Relaxed structures from a DFT study of a regular O atom near the interface of amorphous HfO2 on amorphous InGaZn4O7

They can include metastable forms and reference structures, such as a clean host or a free molecule. Learned potentials proposed many of the starting structures, and made any amorphous part.

A reaction's end (Ga11HHf40In11O157Zn44, charge +1), relaxed in HSE06:
264
Lattice="11 0 0 0 11 0 0 0 26.5684" pbc="T T T"
O 4.402 8.652 0.055
O 2.965 6.499 0.6
O 10.951 7.162 0.559
In 1.478 2.585 0.85
O 6.769 9.01 0.892
O 9.703 9.543 0.9
Zn 0.117 10.861 1.049
Zn 7.336 7.148 1.113
O 6.161 5.595 1.321
Zn 2.852 8.418 1.322
O 1.879 10.042 1.274
Zn 5.894 1.838 1.438
O 5.169 0.019 1.509
O 1.303 4.541 1.454
In 7.965 10.548 1.576
Zn 4.389 6.033 1.931
O 10.858 1.638 2.012
Zn 3.31 0.106 2.108
Zn 10.159 7.944 2.2
O 7.797 1.47 2.29
O 2.615 1.899 2.461
Zn 5.533 9.202 2.469
O 5.366 3.282 2.59
O 8.873 4.148 2.683
Zn 6.896 4.404 2.705
Ga 9.287 2.391 2.764
O 8.416 7.268 2.789
O 4.217 7.864 2.777
Zn 1.463 5.209 3.219
O 3.443 5.485 3.614
O 7.041 9.976 3.565
Zn 0.972 1.873 3.717
In 3.715 3.245 3.743
O 0.092 6.51 3.672
O 10.284 9.173 3.918
O 3.954 10.571 3.959
In 9.017 5.718 4.127
Zn 5.744 0.23 4.378
O 1.714 3.56 4.421
Zn 8.198 8.686 4.433
O 9.943 1.877 4.488
Ga 3.691 7.158 4.475
O 7.064 4.878 4.629
O 2.196 8.344 4.612
Zn 10.139 10.943 4.713
Ga 0.403 7.941 4.791
O 4.978 2.073 5.032
O 1.275 0.318 5.078
Ga 2.733 10.047 5.166
Zn 6.334 3.359 5.483
O 8.244 7.195 5.67
O 5.047 7.418 5.663
Zn 0.979 4.649 5.928
O 9.988 4.938 5.856
Zn 9.524 3.042 6.088
Zn 6.491 6.142 6.078
O 8.887 10.41 6.091
O 2.247 6.003 6.428
O 5.996 10.848 6.361
O 0.03 7.913 6.574
Ga 1.172 1.322 6.655
O 7.734 2.406 6.727
Zn 4.639 1.287 6.765
Zn 5.341 8.986 6.774
Ga 7.663 0.499 6.912
O 0.411 2.946 6.911
O 5.327 4.506 6.89
O 3.345 9.584 6.865
In 9.427 6.538 7.314
O 2.828 1.149 7.432
Zn 10.136 9.536 7.353
Zn 3.659 5.238 7.503
Zn 1.871 7.506 7.643
O 0.155 0.206 7.709
O 7.605 5.504 7.988
In 6.539 3.64 8.41
O 6.32 8.321 8.386
O 5.229 1.982 8.506
Ga 2.659 10.413 8.465
O 7.709 0.21 8.714
Zn 0.641 3.854 8.7
O 10.691 5.56 8.709
O 9.384 8.342 8.748
O 2.599 4.089 8.936
O 3.499 6.845 8.907
O 1.5 8.999 8.85
Zn 3.304 2.296 9.223
Ga 0.258 0.85 9.438
Zn 4.614 8.319 9.498
Zn 5.715 0.477 9.596
In 6.713 6.424 9.609
O 4.177 10.206 9.615
O 2.05 0.701 9.847
O 10.709 2.527 9.768
In 7.708 9.295 9.802
O 5.34 4.856 10.052
Zn 8.222 1.314 10.292
In 10.952 8.857 10.271
O 7.333 3.092 10.364
Ga 10.274 5.886 10.438
O 10.16 10.761 10.361
In 3.301 5.459 10.466
O 8.427 6.099 10.856
O 6.039 7.913 10.896
O 4.063 2.032 11.069
O 0.521 7.065 11.103
O 6.88 10.908 11.053
Zn 5.555 3.303 11.363
Zn 8.419 4.243 11.544
O 8.909 8.809 11.496
In 3.317 10.945 11.557
Zn 10.785 2.584 11.721
O 10.41 4.503 11.663
O 9.063 1.546 12.044
O 1.606 9.764 11.971
O 2.286 4.562 12.077
O 3.713 6.825 12.154
Zn 2.071 7.927 12.208
Zn 9.457 10.562 12.212
Zn 2.739 2.645 12.392
Zn 8.323 7.315 12.553
Ga 5.169 7.883 12.596
O 4.679 9.664 12.601
Zn 6.348 10.679 12.903
O 1.021 1.78 12.951
Zn 0.56 5.435 13.016
O 5.134 3.98 13.183
O 3.687 0.883 13.53
Ga 8.133 2.18 13.523
O 8.139 4.019 13.471
O 6.547 6.982 13.502
O 6.439 1.554 13.64
Zn 3.48 5.143 13.596
Zn 1.002 10.792 13.714
O 1.409 7.096 13.811
O 9.55 6.532 13.88
O 10.184 9.832 13.867
Zn 6.489 5.024 13.993
O 7.135 9.558 14.324
O 2.977 3.188 14.401
Zn 10.722 8.003 14.373
O 9.312 1.216 14.585
O 0.017 4.242 14.55
Zn 4.039 10.217 14.622
Hf 4.8 2.249 14.676
O 4.494 8.207 14.808
Hf 1.16 2.658 14.931
O 2.123 9.713 14.972
H 9.29 1.922 15.278
Hf 9.309 5.081 15.328
O 3.137 5.743 15.443
Hf 8.751 10.233 15.378
Hf 2.546 7.681 15.488
Hf 6.532 7.808 15.541
O 0.838 0.872 15.642
O 7.286 5.631 15.695
O 4.84 0.733 16.044
O 8.816 3.213 16.001
O 5.089 3.748 16.13
O 8.464 8.225 16.106
O 0.619 7.806 16.213
O 7.703 0.568 16.523
O 10.239 9.882 16.643
O 1.766 3.312 16.782
Hf 1.268 10.284 16.906
O 5.452 6.696 17.04
O 5.943 9.192 16.986
Hf 3.332 4.605 17.109
O 9.72 5.877 17.117
O 2.887 8.822 17.232
Hf 6.502 4.923 17.549
Hf 10.1 7.926 17.52
Hf 5.942 0.164 17.616
Hf 8.739 2.098 17.637
O 2.03 0.682 18.065
O 2.913 6.259 18.232
Hf 4.517 8.096 18.164
O 10.294 0.94 18.304
O 7.356 3.256 18.444
O 10.241 3.449 18.36
Hf 0.982 2.282 18.499
O 4.841 4.446 18.553
O 0.362 9.321 18.702
O 7.679 6.04 18.84
O 8.726 8.778 18.905
O 4.818 10.012 18.933
O 7.63 0.643 18.959
O 2.353 3.829 19.14
O 5.152 1.618 19.205
O 0.145 6.718 19.173
Hf 9.549 5.163 19.269
Hf 9.399 10.641 19.647
O 5.602 7.534 19.827
Hf 1.837 5.73 19.989
Hf 4.194 3.298 20.108
Hf 7.665 7.739 20.274
Hf 4.42 0.08 20.543
O 0.777 2.021 20.505
Hf 7.246 2.148 20.531
Hf 1.147 8.918 20.453
O 8.666 3.792 20.624
O 2.734 7.599 20.576
O 2.458 10.409 20.618
O 9.081 1.286 20.841
O 0.006 4.726 20.755
O 9.026 6.513 20.966
O 5.876 3.584 21.126
O 10.91 10.444 21.083
O 3.419 1.74 21.244
O 3.464 4.989 21.19
O 8.381 9.626 21.289
O 6.222 0.563 21.4
Hf 10.217 2.842 21.535
Hf 4.69 7.487 21.676
Hf 1.653 0.801 21.933
O 4.749 9.54 21.868
O 6.734 8.056 22.138
O 10.988 8.068 22.063
O 1.377 6 22.343
Hf 10.206 5.957 22.505
O 5.7 5.989 22.618
O 7.598 2.514 22.701
Hf 6.635 10.088 22.717
O 1.631 3.202 22.886
Hf 9.928 9.949 22.895
O 10.855 1.21 22.951
Hf 6.483 4.182 23.032
Hf 2.833 4.66 23.111
O 1.621 9.794 23.051
O 10.26 4 23.212
O 8.241 5.552 23.447
O 3.558 7.442 23.357
Hf 1.526 7.76 23.494
O 4.561 3.568 23.645
O 8.3 10.954 23.57
O 8.857 8.342 23.789
O 2.383 1.03 23.858
Hf 7.128 7.161 24.1
O 5.712 0.643 24.236
Hf 0.485 2.499 24.531
O 10.931 6.775 24.488
O 6.087 8.962 24.476
Hf 7.706 1.568 24.651
O 2.43 5.751 24.796
O 10.783 9.745 24.788
Hf 4.058 1.949 24.877
Zn 9.118 4.202 24.919
O 7.181 3.648 24.995
O 9.509 2.153 25.095
Hf 1.857 10.472 25.101
O 5.617 6.155 25.22
O 2.114 8.436 25.322
Hf 3.92 7.186 25.421
O 2.375 3.003 25.566
O 10.964 4.168 25.74
Hf 9.848 8.163 25.673
O 3.681 0.106 25.804
O 8.188 7.07 25.912
Hf 5.567 10.237 26.05
O 0.801 0.968 26.058
O 7.279 0.43 26.31
Zn 5.914 4.458 26.286
O 5.112 2.662 26.387
Hf 1.089 5.699 26.384
